Trigonal VCo3Se6 from first principles

VCo3Se6 was modelled from VCr3Se6 (R-3; itself a constructed crystal) by replacing Cr by Co.

r2SCAN: meta-GGA DFT (VASP), gave the structure
PBEsol: plane-wave DFT (VASP), relaxed for itself
SevenNet-0: machine-learned potential, relaxed for itself

Computing times, on virtual CPUs of a shared AMD EPYC server
Method | k-points | One run
r2SCAN (VASP) | 6×6×6 | not given
r2SCAN (GPAW) | 6×6×6 | 19 min on 8 CPUs
PBEsol (VASP) | 6×6×6 | not given
HSE06 (VASP) | 4×4×4 | not given
SevenNet-0 | n/a | under 1 s on 1 CPU
PBEsol+DMFT (w2dynamics) | 8×8×8 | not given
One run is the wall time to compute the 10-atom cell from scratch, at fixed geometry with those k-points, plus any analysis of its bands, orbitals and charges, which differs between methods. DMFT's k-points and times are for primitive cells, which can have fewer atoms, and one run covers its bands and all the iterations of its loop.

The spins were started parallel, and another order may lie lower.

The crystal is trigonal (R-3). Its primitive cell in POSCAR format:
VCo3Se6
1.0
3.0807 1.7787 5.4362
-3.0807 1.7787 5.4362
0 -3.5573 5.4362
V Co Se
1 3 6
Direct
0.5 0.5 0.5
0 0 0
0.6692 0.6692 0.6692
0.3308 0.3308 0.3308
0.078 0.4062 0.742
0.922 0.5938 0.258
0.4062 0.742 0.078
0.5938 0.258 0.922
0.742 0.078 0.4062
0.258 0.922 0.5938

Formation energy (eV/atom): r2SCAN gives −0.516, PBEsol gives −0.459, SevenNet-0 gives −0.401
Spin moment per atom (μB): r2SCAN gives 0.20, PBEsol gives 0.19
Volume per atom (Å³): r2SCAN gives 17.87, PBEsol gives 16.85, SevenNet-0 gives 17.79
Bulk modulus (GPa): SevenNet-0 gives 65

It has no band gap in r2SCAN. Dynamical mean-field theory (PBEsol+DMFT in w2dynamics; U = 7.3 eV and J = 0.88 eV on Co d; U = 4.9 eV and J = 0.64 eV on V d; a static U of 3 eV on Se p) describes the paramagnet at 600 K. Such results depend on U and J, and some true Mott insulators stay metals. The paramagnet is a bad metal, in which d electrons of V scatter too strongly to form quasiparticles, so it has no mass enhancement. It has unscreened d moments of up to 1.8 μB.

At 0 K, SevenNet-0 finds no imaginary vibration in a supercell of 80 atoms.